Relaxed structures: Fm-3m AgCl(100) on Pnma CaZrO3(010)

2 cells of AgCl(100) on 1 of CaZrO3(010), with [010] along [001]; the film is strained by +4.8% and +1.3% in the plane and −2.6% along its normal. The learned potential PET-MAD placed the film on the substrate, for up to three pairs of terminations. DFT then relaxed up to 6 Å on each side of the interface, with the rest of the substrate held and the rest of the film rigid, and the same atoms of each slab alone.

The interface (16 Ag, 10 Ca, 16 Cl, 30 O and 10 Zr atoms), relaxed in r2SCAN+rVV10:
82
Lattice="5.572 0 0 0 5.7655 0 0 0 53.76" pbc="T T F"
O 3.321 2.58 7.247
O 5.037 5.459 7.247
Ca 2.929 0.346 7.426
Ca 5.432 3.229 7.427
O 1.045 1.763 8.767
O 1.741 4.645 8.765
Zr 0.021 0.01 9.182
Zr 2.767 2.892 9.182
O 3.823 1.065 9.606
O 4.538 3.946 9.603
O 0.596 0.247 11.225
Ca 5.514 2.579 11.23
O 2.19 3.131 11.225
Ca 2.843 5.461 11.231
O 3.882 1.151 12.755
O 4.475 4.034 12.755
Zr 0 0 13.209
Zr 2.786 2.883 13.209
O 1.096 1.732 13.663
O 1.69 4.615 13.663
Ca 2.711 0.302 15.209
O 3.383 2.644 15.209
Ca 0.075 3.185 15.209
O 4.975 5.527 15.209
O 1.096 1.732 16.754
O 1.69 4.615 16.754
Zr 0 0 17.208
Zr 2.786 2.883 17.208
O 3.882 1.151 17.662
O 4.475 4.034 17.662
O 0.597 0.239 19.208
Ca 5.497 2.581 19.208
O 2.189 3.122 19.208
Ca 2.861 5.464 19.208
O 3.901 1.166 20.728
O 4.457 4.049 20.728
Zr 2.782 2.871 21.196
Zr 0.004 5.754 21.196
O 1.103 1.722 21.668
O 1.684 4.604 21.668
O 3.393 2.645 23.204
O 4.966 5.527 23.204
Ca 2.678 0.271 23.279
Ca 0.109 3.154 23.279
O 1.167 1.6 24.721
O 1.62 4.483 24.721
Zr 5.51 0.005 25.14
Zr 2.85 2.888 25.14
O 3.779 1.02 25.491
O 4.58 3.903 25.491
Ag 2.99 0.121 27.465
Ag 5.371 3.004 27.464
Cl 0.313 0.3 27.786
Cl 2.476 3.182 27.786
Cl 2.882 0.091 30.28
Cl 5.483 2.974 30.28
Ag 2.708 2.835 30.397
Ag 0.083 5.718 30.397
Cl 0.01 0.264 32.996
Ag 2.796 0.264 32.996
Ag 0.01 3.147 32.996
Cl 2.796 3.147 32.996
Ag 0.01 0.264 35.676
Cl 2.796 0.264 35.676
Cl 0.01 3.147 35.676
Ag 2.796 3.147 35.676
Cl 0.01 0.264 38.356
Ag 2.796 0.264 38.356
Ag 0.01 3.147 38.356
Cl 2.796 3.147 38.356
Ag 0.01 0.264 41.037
Cl 2.796 0.264 41.037
Cl 0.01 3.147 41.037
Ag 2.796 3.147 41.037
Cl 0.025 0.276 43.682
Cl 2.811 3.158 43.682
Ag 2.812 0.275 43.801
Ag 0.026 3.158 43.801
Ag 0.018 0.271 46.329
Ag 2.804 3.154 46.329
Cl 2.802 0.277 46.517
Cl 0.016 3.16 46.517

The strained slab of Fm-3m AgCl(100) alone (16 Ag and 16 Cl atoms), relaxed in r2SCAN+rVV10:
32
Lattice="5.572 0 0 0 5.7655 0 0 0 32" pbc="T T F"
Cl 2.462 2.775 6.549
Cl 5.24 5.657 6.542
Ag 5.13 2.508 6.904
Ag 2.324 5.391 6.915
Ag 0.094 0.421 9.183
Ag 2.875 3.304 9.19
Cl 2.875 0.444 9.349
Cl 0.083 3.326 9.347
Cl 0.076 0.405 11.971
Ag 2.862 0.405 11.971
Ag 0.076 3.288 11.971
Cl 2.862 3.288 11.971
Ag 0.076 0.405 14.652
Cl 2.862 0.405 14.652
Cl 0.076 3.288 14.652
Ag 2.862 3.288 14.652
Cl 0.076 0.405 17.332
Ag 2.862 0.405 17.332
Ag 0.076 3.288 17.332
Cl 2.862 3.288 17.332
Ag 0.076 0.405 20.012
Cl 2.862 0.405 20.012
Cl 0.076 3.288 20.012
Ag 2.862 3.288 20.012
Cl 0.091 0.416 22.657
Cl 2.877 3.299 22.657
Ag 2.877 0.415 22.777
Ag 0.091 3.298 22.777
Ag 0.084 0.412 25.305
Ag 2.87 3.295 25.305
Cl 2.868 0.417 25.492
Cl 0.082 3.3 25.492

The interface (16 Ag, 10 Ca, 16 Cl, 30 O and 10 Zr atoms), relaxed in r2SCAN+rVV10:
82
Lattice="5.572 0 0 0 5.7655 0 0 0 53.76" pbc="T T F"
O 3.847 1.101 7.097
O 4.512 3.982 7.095
Zr 5.446 0.007 7.52
Zr 2.91 2.891 7.52
O 1.19 1.575 7.876
O 1.596 4.459 7.876
Ca 2.647 0.253 9.315
Ca 0.138 3.135 9.317
O 3.409 2.646 9.432
O 4.949 5.529 9.432
O 1.104 1.714 10.956
O 1.682 4.597 10.956
Zr 2.782 2.864 11.44
Zr 0.004 5.747 11.441
O 3.882 1.151 11.884
O 4.475 4.034 11.884
O 0.597 0.239 13.429
Ca 5.497 2.581 13.429
O 2.189 3.122 13.429
Ca 2.861 5.464 13.429
O 3.882 1.151 14.975
O 4.475 4.034 14.975
Zr 0 0 15.429
Zr 2.786 2.883 15.429
O 1.096 1.732 15.883
O 1.69 4.615 15.883
Ca 2.711 0.302 17.429
O 3.383 2.644 17.429
Ca 0.075 3.185 17.429
O 4.975 5.527 17.429
O 1.096 1.732 18.974
O 1.69 4.615 18.974
Zr 0 0 19.428
Zr 2.786 2.883 19.428
O 3.882 1.151 19.883
O 4.475 4.034 19.883
O 0.6 0.244 21.42
Ca 5.503 2.581 21.413
O 2.183 3.127 21.419
Ca 2.852 5.464 21.412
O 3.842 1.101 23.006
O 4.509 3.984 23.006
Zr 0.009 0.014 23.443
Zr 2.77 2.897 23.442
O 1.06 1.755 23.87
O 1.718 4.637 23.871
Ca 2.86 0.344 25.25
Ca 5.489 3.227 25.252
O 3.322 2.601 25.392
O 5.026 5.484 25.392
Ag 2.961 2.831 27.649
Ag 5.362 5.715 27.652
Cl 0.208 2.686 27.885
Cl 2.542 5.569 27.88
Cl 2.831 2.78 30.397
Cl 5.464 5.662 30.397
Ag 0.044 2.855 30.506
Ag 2.687 5.738 30.503
Ag 2.719 2.68 33.115
Cl 5.505 2.68 33.115
Cl 2.719 5.562 33.115
Ag 5.505 5.562 33.115
Cl 2.719 2.68 35.795
Ag 5.505 2.68 35.795
Ag 2.719 5.562 35.795
Cl 5.505 5.562 35.795
Ag 2.719 2.68 38.475
Cl 5.505 2.68 38.475
Cl 2.719 5.562 38.475
Ag 5.505 5.562 38.475
Cl 2.719 2.68 41.156
Ag 5.505 2.68 41.156
Ag 2.719 5.562 41.156
Cl 5.505 5.562 41.156
Cl 5.521 2.691 43.8
Cl 2.735 5.574 43.8
Ag 2.735 2.69 43.92
Ag 5.521 5.573 43.92
Ag 5.514 2.687 46.448
Ag 2.728 5.57 46.448
Cl 2.725 2.692 46.636
Cl 5.511 5.575 46.636
